Relaxed structures from a DFT study of one added water molecule (whole or as two hydroxyls) in amorphous InGaZnO4 of low density (5.53 g/cm³)

They can include metastable forms and reference structures, such as a clean host or a free molecule. Learned potentials proposed many of the starting structures, and made any amorphous part.

A periodic cell (Ga24H2In24O97Zn24), relaxed in r2SCAN:
171
Lattice="13.2654 0 0 0 13.2654 0 0 0 13.2654" pbc="T T T"
In 7.636 1.825 0.032
O 2.981 5.691 0.039
O 11.397 3.063 0.193
Ga 2.829 1.756 0.285
Zn 13.152 2.257 0.705
Zn 10.423 9.559 0.661
O 5.595 4.113 0.816
O 6.731 8.727 0.893
O 8.746 10.777 1.026
O 6.337 0.479 1.097
O 3.58 8.8 1.054
O 7.982 5.797 1.152
Zn 9.974 6.013 1.235
O 1.948 0.442 1.306
Ga 2.336 11.868 1.338
O 4.196 12.02 1.252
In 10.046 12.464 1.287
In 5.138 10.072 1.407
Zn 3.798 4.688 1.541
O 3.181 2.883 1.682
O 8.236 2.857 1.73
O 12.143 12.579 1.727
Zn 10.255 3.084 1.836
Ga 7.14 4.327 1.786
O 9.409 7.851 1.8
Ga 7.546 7.432 1.885
O 11.24 9.862 2.369
Ga 5.433 13.063 2.541
O 10.218 1.291 2.586
O 0.139 2.209 2.63
O 10.71 4.813 2.574
O 4.145 6.122 2.729
Zn 3.451 7.888 2.735
O 1.435 11.095 2.721
Zn 8.072 10.738 2.859
Zn 12.706 10.962 2.968
O 6.161 11.222 3.014
In 2.306 1.627 3.081
In 12.088 0.749 3.337
Ga 10.2 8.662 3.261
O 9.189 12.274 3.324
O 6.647 7.233 3.489
O 3.944 0.347 3.604
O 6.803 4.52 3.605
O 3.919 9.86 3.554
In 8.483 0.975 3.821
O 6.464 0.571 4.038
Ga 5.395 5.808 4.019
O 2.057 8.078 4.037
O 11.294 7.446 4.113
O 8.731 9.388 4.09
Ga 1.991 9.975 4.119
Ga 11.046 5.608 4.154
Zn 0 3.215 4.495
O 12.189 12.339 4.523
O 0.05 9.837 4.592
Ga 5.263 10.565 4.566
O 1.793 2.626 4.742
H 5.136 3.52 4.651
O 4.478 4.217 4.743
O 8.992 2.744 4.949
Ga 8.086 4.352 4.905
Zn 7.466 8.223 4.924
Zn 10.24 11.848 4.932
O 9.381 5.697 5.007
O 11.929 1.94 5.134
O 12.48 4.901 5.11
Ga 4.959 0.398 5.179
O 4.747 6.804 5.543
H 5.106 7.73 5.518
In 2.617 7.116 5.727
In 12.12 8.548 5.683
O 5.887 9.245 5.683
O 2.096 11.01 5.713
O 4.951 11.907 5.818
O 9.41 0.216 5.857
Ga 10.358 1.872 5.972
O 10.866 10.376 5.95
In 13.255 11.405 6.06
In 3.071 3.421 6.167
O 4.512 1.762 6.273
O 2.002 5.238 6.346
O 7.216 4.545 6.488
O 0.357 7.329 6.524
Ga 0.177 5.499 6.575
Ga 9.312 6.522 6.707
O 7.729 7.418 6.697
O 10.659 7.74 7.099
In 3.583 10.799 7.14
O 2.9 8.562 7.241
O 1.619 2.491 7.476
Zn 8.545 0.43 7.623
O 12.896 9.911 7.613
O 7.16 1.859 7.698
O 9.86 5.092 7.708
In 6.443 8.815 7.698
In 10.065 9.65 7.69
O 10.006 2.106 7.779
Ga 5.413 2.403 7.774
O 4.567 4.104 7.822
Zn 6.123 5.507 7.792
Zn 0.994 8.64 7.849
In 8.421 3.54 7.919
O 13.044 12.533 7.879
O 8.087 10.04 7.982
In 1.291 0.619 8.301
O 12.979 4.874 8.254
O 2.8 12.357 8.252
O 4.828 9.898 8.627
O 5.529 7.142 8.711
Ga 0.735 3.44 8.818
Ga 12.616 11.103 9.042
O 4.823 1.533 9.248
In 3.503 7.947 9.216
O 7.223 4.52 9.26
In 11.085 5.495 9.299
O 10.819 10.696 9.325
O 7.967 12.873 9.25
O 13.061 1.945 9.444
Zn 11.094 2.135 9.448
Zn 3.695 4.673 9.439
Zn 7.951 10.905 9.627
Zn 6.3 0.481 9.749
O 1.466 8.688 9.681
O 2.143 3.463 9.992
Ga 3.224 12.438 10.044
O 2.641 6.202 10.076
O 2.12 0.612 10.312
O 11.746 7.266 10.253
O 10.963 3.809 10.471
O 9.26 6.213 10.495
O 5.022 12.371 10.535
O 10.242 0.876 10.618
Zn 3.661 2.101 10.634
Zn 6.178 7.469 10.635
In 0.545 7.101 10.728
O 6.977 9.282 10.656
In 5.055 10.247 10.815
O 2.986 10.782 10.817
O 13.252 11.089 10.764
Ga 7.947 4.999 10.874
Ga 8.763 13.221 11.144
Zn 0.656 1.561 11.194
O 4.377 8.256 11.164
Zn 10.527 10.563 11.203
O 4.285 3.957 11.284
O 8.687 11.372 11.347
Ga 1.415 10.086 11.44
O 0.211 5.234 11.524
O 7.056 0.648 11.624
Ga 10.365 7.23 11.577
O 6.534 5.97 11.665
In 2.133 4.539 11.836
O 7.467 3.563 12.032
Zn 11.758 4.523 12.176
O 9.779 8.874 12.156
O 4.024 1.175 12.349
Zn 10.87 1.585 12.295
Ga 5.752 4.396 12.279
O 1.265 8.411 12.254
O 12.719 0.856 12.514
In 7.769 9.86 12.636
O 1.435 2.683 12.696
In 3.152 7.63 12.736
O 5.838 10.84 12.742
In 5.381 12.897 12.673
O 10.947 6.139 12.899
O 11.117 11.19 12.9
In 12.906 12.143 12.983
O 9.332 0.54 13.08
O 1.461 11.233 13.079

A periodic cell (Ga24H2In24O97Zn24), relaxed in HSE06:
171
Lattice="13.2654 0 0 0 13.2654 0 0 0 13.2654" pbc="T T T"
In 7.633 1.822 0.03
O 2.985 5.701 0.014
O 11.409 3.058 0.206
Ga 2.827 1.753 0.284
Zn 13.159 2.254 0.707
Zn 10.426 9.562 0.654
O 5.591 4.139 0.812
O 6.747 8.764 0.909
O 3.612 8.772 1.046
O 8.754 10.79 1.019
O 6.315 0.492 1.09
O 7.974 5.822 1.145
Zn 9.972 6.024 1.243
O 1.959 0.446 1.32
Ga 2.33 11.874 1.341
O 4.188 12.011 1.254
In 10.036 12.466 1.292
In 5.131 10.076 1.401
Zn 3.791 4.699 1.527
O 3.17 2.888 1.671
O 8.242 2.896 1.673
O 12.114 12.587 1.732
Zn 10.249 3.087 1.841
Ga 7.14 4.348 1.772
O 9.411 7.859 1.804
Ga 7.549 7.45 1.883
O 11.253 9.848 2.363
Ga 5.439 13.065 2.539
O 10.198 1.301 2.623
O 0.138 2.177 2.639
O 10.706 4.823 2.582
O 4.131 6.109 2.745
Zn 3.442 7.875 2.731
O 1.435 11.083 2.715
Zn 8.072 10.742 2.854
Zn 12.706 10.955 2.976
O 6.154 11.226 3.006
In 2.319 1.64 3.077
In 12.069 0.746 3.346
Ga 10.207 8.665 3.258
O 9.2 12.268 3.331
O 6.649 7.23 3.48
O 3.918 9.862 3.543
O 3.96 0.37 3.595
O 6.816 4.527 3.596
In 8.494 0.943 3.876
O 6.476 0.56 4.041
Ga 5.398 5.81 4.014
O 11.289 7.455 4.13
O 2.066 8.08 4.051
O 8.73 9.383 4.07
Ga 1.996 9.971 4.115
Ga 11.06 5.616 4.156
Zn 0.003 3.203 4.487
O 12.207 12.341 4.531
O 0.054 9.836 4.605
Ga 5.254 10.569 4.555
O 1.81 2.638 4.728
H 5.159 3.528 4.669
O 4.504 4.221 4.769
Ga 8.094 4.357 4.899
Zn 7.461 8.229 4.915
Zn 10.26 11.848 4.944
O 8.979 2.737 4.965
O 9.406 5.678 5.025
O 11.923 1.939 5.136
O 12.496 4.901 5.097
Ga 4.964 0.401 5.172
O 4.739 6.822 5.522
H 5.099 7.741 5.498
In 2.619 7.117 5.732
In 12.119 8.556 5.694
O 5.882 9.255 5.673
O 2.112 10.997 5.711
O 4.94 11.909 5.804
O 9.419 0.221 5.867
Ga 10.359 1.884 5.978
O 10.852 10.36 5.956
In 0.019 11.403 6.054
In 3.075 3.422 6.158
O 4.518 1.761 6.268
O 2.009 5.24 6.335
O 7.239 4.579 6.484
O 0.347 7.322 6.519
Ga 0.185 5.496 6.566
Ga 9.315 6.526 6.71
O 7.746 7.443 6.689
O 10.652 7.753 7.098
In 3.589 10.803 7.141
O 2.902 8.546 7.25
O 1.639 2.474 7.473
Zn 8.536 0.46 7.635
O 12.921 9.917 7.591
O 7.16 1.885 7.679
O 9.852 5.112 7.736
In 6.431 8.815 7.679
In 10.04 9.645 7.682
O 9.999 2.127 7.779
Ga 5.408 2.395 7.774
O 4.566 4.093 7.827
Zn 6.118 5.496 7.808
Zn 0.992 8.623 7.849
In 8.419 3.558 7.902
O 13.069 12.521 7.866
O 8.075 10.019 8.002
O 12.98 4.85 8.232
O 2.807 12.353 8.247
In 1.299 0.611 8.295
O 4.828 9.905 8.618
O 5.53 7.157 8.704
Ga 0.734 3.42 8.798
Ga 12.616 11.091 9.022
In 3.494 7.936 9.215
O 4.833 1.531 9.251
O 7.229 4.513 9.254
In 11.093 5.477 9.309
O 10.826 10.671 9.306
O 7.96 12.878 9.255
O 13.069 1.923 9.422
Zn 3.679 4.658 9.444
Zn 11.099 2.131 9.451
Zn 7.93 10.911 9.631
O 1.458 8.657 9.679
Zn 6.293 0.472 9.773
O 2.12 3.462 9.994
Ga 3.223 12.43 10.037
O 2.648 6.198 10.068
O 2.122 0.604 10.296
O 11.746 7.235 10.264
O 11.036 3.806 10.478
O 9.267 6.171 10.526
O 5.012 12.36 10.543
O 10.219 0.899 10.63
Zn 3.656 2.089 10.634
Zn 6.163 7.481 10.634
In 0.539 7.111 10.749
O 6.958 9.299 10.683
O 13.247 11.074 10.743
In 5.039 10.245 10.818
O 2.976 10.783 10.817
Ga 7.924 4.992 10.874
Ga 8.762 13.218 11.149
Zn 0.658 1.552 11.184
O 4.357 8.263 11.155
Zn 10.53 10.546 11.194
O 4.266 3.939 11.292
O 8.697 11.372 11.341
Ga 1.404 10.102 11.446
O 7.058 0.631 11.641
O 0.235 5.271 11.578
O 6.507 5.96 11.642
Ga 10.36 7.218 11.582
In 2.131 4.535 11.834
O 7.437 3.552 12.019
O 9.774 8.866 12.148
Zn 11.774 4.537 12.2
Zn 10.874 1.578 12.311
Ga 5.734 4.392 12.275
O 1.271 8.428 12.252
O 4.009 1.151 12.351
O 12.725 0.844 12.509
In 7.766 9.883 12.638
O 1.44 2.677 12.69
In 3.142 7.635 12.729
O 5.827 10.847 12.742
In 5.374 12.894 12.679
O 10.953 6.15 12.912
O 11.123 11.187 12.892
In 12.889 12.146 13.003
O 9.329 0.54 13.096
O 1.441 11.252 13.082

A periodic cell (Ga24H2In24O97Zn24), relaxed in r2SCAN:
171
Lattice="13.2654 0 0 0 13.2654 0 0 0 13.2654" pbc="T T T"
In 7.619 1.767 0.078
O 2.977 5.618 0.068
O 11.385 3.027 0.201
Ga 2.812 1.663 0.274
Zn 13.134 2.219 0.732
Zn 10.423 9.515 0.652
H 0.852 7.883 0.765
O 6.722 8.688 0.843
O 5.564 4.16 0.86
O 3.65 8.536 1.043
O 8.764 10.724 1.035
O 6.299 0.434 1.085
O 8.004 5.712 1.246
Zn 10.001 5.947 1.246
O 1.917 0.368 1.306
O 4.18 11.946 1.25
In 10.041 12.43 1.282
Ga 2.329 11.804 1.373
In 5.064 9.947 1.487
Zn 3.765 4.594 1.56
O 0.918 7.446 1.643
O 3.201 2.778 1.666
Ga 7.575 7.411 1.801
O 9.427 7.804 1.758
O 12.131 12.505 1.757
O 8.172 2.766 1.857
Zn 10.231 3.043 1.851
Ga 7.1 4.263 1.852
H 0.299 7.895 2.235
O 11.341 9.697 2.328
Zn 2.891 7.504 2.472
Ga 5.414 12.996 2.529
O 10.234 1.246 2.56
O 10.729 4.75 2.585
O 0.164 2.144 2.661
O 1.413 11.008 2.729
Zn 8.077 10.709 2.869
O 3.902 5.889 2.958
Zn 12.699 10.902 3.001
O 6.179 11.199 2.992
In 2.299 1.579 3.085
Ga 10.211 8.588 3.24
O 9.197 12.247 3.326
In 12.081 0.695 3.351
O 6.592 7.348 3.373
O 3.895 10.015 3.521
O 3.929 0.323 3.597
O 6.64 4.527 3.661
In 8.466 0.967 3.771
Ga 5.444 6.002 3.919
O 6.455 0.539 4.007
O 11.288 7.363 4.108
O 8.759 9.336 4.067
Ga 2.052 9.933 4.145
Ga 11.007 5.526 4.189
O 2.164 8.044 4.157
Zn 0.018 3.186 4.503
O 12.206 12.292 4.539
O 0.058 9.751 4.597
Ga 5.238 10.643 4.566
O 1.897 2.785 4.667
O 8.973 2.723 4.904
Ga 7.989 4.285 4.923
Zn 7.374 8.284 4.888
Zn 10.241 11.839 4.949
O 9.309 5.631 4.984
O 11.919 1.921 5.119
O 12.462 4.844 5.138
Ga 4.965 0.462 5.155
O 4.837 6.226 5.633
In 2.9 6.985 5.71
In 12.101 8.479 5.69
O 5.924 9.371 5.669
O 9.412 0.201 5.843
O 2.081 10.954 5.751
O 4.923 11.988 5.834
Ga 10.337 1.867 5.957
O 10.899 10.371 5.969
In 13.227 11.312 6.082
O 4.531 1.886 6.198
In 2.958 3.327 6.345
O 2.016 5.2 6.389
O 7.172 4.452 6.529
Ga 0.187 5.468 6.583
O 0.283 7.273 6.564
O 7.613 7.342 6.609
Ga 9.228 6.495 6.67
O 10.566 7.72 7.054
In 3.6 10.811 7.138
Zn 5.866 5.683 7.248
O 2.947 8.448 7.228
O 1.466 2.388 7.479
Zn 8.53 0.398 7.6
O 7.159 1.807 7.611
In 6.399 8.804 7.635
O 12.916 9.82 7.639
Ga 5.462 2.449 7.748
O 9.796 5.096 7.703
In 10.051 9.63 7.683
O 10.001 2.102 7.766
O 4.502 4.093 7.79
Zn 1.045 8.554 7.803
O 12.991 12.446 7.908
In 8.394 3.516 7.978
O 8.072 9.988 7.969
O 12.969 4.829 8.268
O 2.751 12.308 8.285
In 1.204 0.532 8.368
O 5.516 7.093 8.64
O 4.817 9.891 8.612
Ga 0.692 3.392 8.872
Ga 12.619 10.994 9.066
O 4.82 1.535 9.187
In 3.524 7.894 9.202
O 7.95 12.846 9.238
In 11.052 5.475 9.274
O 10.813 10.628 9.338
O 7.228 4.209 9.449
O 13.027 1.902 9.516
Zn 11.052 2.116 9.453
Zn 3.787 4.656 9.498
Zn 7.941 10.867 9.613
Zn 6.275 0.464 9.729
O 1.484 8.596 9.671
O 2.177 3.435 9.954
Ga 3.195 12.375 10.071
O 2.725 6.171 10.234
O 2.091 0.557 10.344
O 11.743 7.217 10.261
O 10.936 3.796 10.463
O 9.235 6.176 10.508
Zn 6.26 7.397 10.539
O 5.005 12.341 10.514
O 10.219 0.854 10.631
Zn 3.669 2.044 10.61
O 7.001 9.247 10.631
In 0.546 7.032 10.718
In 5.081 10.214 10.797
O 13.264 10.997 10.785
Ga 7.982 4.899 10.929
O 2.993 10.718 10.853
O 4.46 8.215 11.099
Ga 8.728 13.202 11.126
Zn 0.629 1.492 11.243
Zn 10.501 10.53 11.211
O 4.308 3.887 11.316
O 8.666 11.353 11.343
O 0.219 5.159 11.504
Ga 1.427 10.016 11.479
O 7.03 0.628 11.618
Ga 10.351 7.191 11.577
O 6.547 5.929 11.656
In 2.143 4.467 11.842
O 9.77 8.839 12.15
O 7.501 3.563 12.227
Zn 11.751 4.481 12.162
O 3.996 1.095 12.324
Zn 10.853 1.538 12.313
Ga 5.765 4.374 12.315
O 1.306 8.316 12.282
O 12.695 0.795 12.565
In 3.267 7.495 12.602
In 7.747 9.845 12.633
O 1.422 2.626 12.71
In 5.368 12.829 12.665
O 5.798 10.776 12.752
O 10.948 6.099 12.897
O 11.106 11.162 12.901
In 12.909 12.08 13.024
O 9.309 0.506 13.093
O 1.444 11.133 13.119

A periodic cell (Ga24H2In24O97Zn24), relaxed in HSE06:
171
Lattice="13.2654 0 0 0 13.2654 0 0 0 13.2654" pbc="T T T"
O 2.996 5.626 0.038
In 7.615 1.765 0.078
O 11.395 3.025 0.213
Ga 2.808 1.664 0.273
Zn 10.421 9.522 0.647
Zn 13.141 2.225 0.734
H 0.853 7.866 0.757
O 5.565 4.176 0.854
O 6.733 8.729 0.861
O 3.669 8.527 1.041
O 8.768 10.74 1.027
O 6.277 0.449 1.076
O 7.991 5.743 1.226
O 1.931 0.374 1.321
Zn 9.993 5.962 1.25
O 4.173 11.937 1.255
In 10.032 12.433 1.291
Ga 2.324 11.81 1.381
Zn 3.766 4.603 1.546
In 5.056 9.956 1.484
O 0.921 7.431 1.631
O 3.188 2.786 1.657
O 8.181 2.801 1.808
Ga 7.107 4.284 1.828
Ga 7.576 7.434 1.801
O 9.426 7.816 1.763
O 12.106 12.512 1.766
Zn 10.224 3.045 1.859
H 0.287 7.859 2.216
O 11.353 9.689 2.323
Zn 2.901 7.5 2.476
Ga 5.421 13.002 2.525
O 10.22 1.252 2.6
O 10.716 4.764 2.591
O 0.162 2.116 2.669
O 1.419 11.001 2.733
Zn 8.077 10.713 2.863
O 3.916 5.888 2.953
Zn 12.704 10.894 3.013
O 6.175 11.21 2.987
In 2.311 1.591 3.079
Ga 10.22 8.594 3.237
O 9.208 12.241 3.333
In 12.069 0.691 3.363
O 6.6 7.348 3.371
O 3.902 10.017 3.517
O 3.947 0.349 3.585
O 6.667 4.542 3.646
In 8.482 0.937 3.827
Ga 5.457 6.001 3.909
O 6.47 0.542 4.006
O 11.285 7.376 4.121
O 8.765 9.338 4.054
Ga 2.063 9.927 4.149
Ga 11.02 5.538 4.188
O 2.187 8.043 4.166
Zn 0.018 3.173 4.494
O 12.224 12.291 4.547
O 0.066 9.748 4.614
Ga 5.238 10.652 4.558
O 1.9 2.763 4.67
O 8.967 2.719 4.916
Ga 8.004 4.292 4.913
Zn 7.378 8.295 4.884
O 9.334 5.62 5.002
Zn 10.26 11.839 4.962
Ga 4.973 0.474 5.144
O 11.916 1.912 5.126
O 12.472 4.841 5.122
O 4.84 6.228 5.616
In 2.909 6.972 5.708
In 12.097 8.485 5.704
O 5.937 9.396 5.665
O 9.417 0.207 5.849
O 2.1 10.934 5.761
O 4.917 12.001 5.818
Ga 10.339 1.877 5.965
O 10.896 10.364 5.983
In 13.252 11.305 6.081
O 4.526 1.884 6.195
In 2.95 3.315 6.341
O 2.016 5.189 6.36
O 7.195 4.486 6.517
Ga 0.189 5.459 6.572
O 0.255 7.258 6.566
O 7.623 7.363 6.606
Ga 9.227 6.501 6.675
O 10.552 7.738 7.051
In 3.616 10.843 7.141
Zn 5.856 5.687 7.234
O 2.952 8.397 7.237
O 1.483 2.368 7.485
Zn 8.516 0.426 7.608
O 7.154 1.833 7.572
In 6.386 8.811 7.62
O 12.946 9.821 7.623
Ga 5.454 2.441 7.745
O 9.787 5.116 7.731
In 10.03 9.631 7.679
O 9.992 2.119 7.766
O 4.495 4.082 7.779
Zn 1.05 8.529 7.795
O 13.016 12.429 7.901
In 8.388 3.532 7.957
O 8.062 9.971 7.989
O 12.967 4.803 8.246
O 2.761 12.321 8.285
In 1.204 0.524 8.369
O 5.52 7.113 8.631
O 4.813 9.906 8.597
Ga 0.686 3.373 8.859
Ga 12.625 10.974 9.051
O 4.831 1.538 9.192
In 3.512 7.868 9.202
O 7.941 12.854 9.242
In 11.056 5.458 9.285
O 10.824 10.603 9.325
O 7.241 4.177 9.446
O 13.03 1.881 9.499
Zn 11.051 2.111 9.458
Zn 3.776 4.633 9.496
Zn 7.92 10.876 9.616
O 1.478 8.558 9.666
Zn 6.265 0.457 9.755
O 2.154 3.43 9.958
Ga 3.189 12.371 10.072
O 2.734 6.155 10.219
O 2.087 0.548 10.335
O 11.739 7.189 10.271
O 11.005 3.793 10.468
O 9.239 6.138 10.536
Zn 6.242 7.409 10.537
O 4.994 12.331 10.521
O 10.197 0.874 10.647
Zn 3.662 2.031 10.612
In 0.537 7.044 10.736
O 6.976 9.265 10.654
In 5.059 10.211 10.798
O 13.258 10.977 10.771
Ga 7.959 4.888 10.926
O 2.979 10.721 10.857
O 4.436 8.22 11.091
Ga 8.725 13.2 11.131
Zn 0.629 1.49 11.238
Zn 10.503 10.516 11.205
O 4.293 3.866 11.319
O 8.675 11.354 11.337
Ga 1.416 10.034 11.498
O 7.032 0.611 11.636
O 0.242 5.198 11.551
O 6.519 5.914 11.627
Ga 10.344 7.182 11.581
In 2.145 4.471 11.834
O 9.763 8.833 12.143
O 7.472 3.55 12.217
Zn 11.765 4.497 12.184
O 3.978 1.071 12.327
Zn 10.856 1.53 12.332
Ga 5.748 4.368 12.309
O 1.312 8.33 12.285
O 12.701 0.787 12.565
In 3.261 7.507 12.604
In 7.739 9.87 12.634
O 1.427 2.627 12.705
O 5.786 10.784 12.747
In 5.36 12.827 12.671
O 10.952 6.112 12.908
O 11.111 11.162 12.896
In 12.891 12.087 13.05
O 9.306 0.508 13.114
O 1.423 11.153 13.129
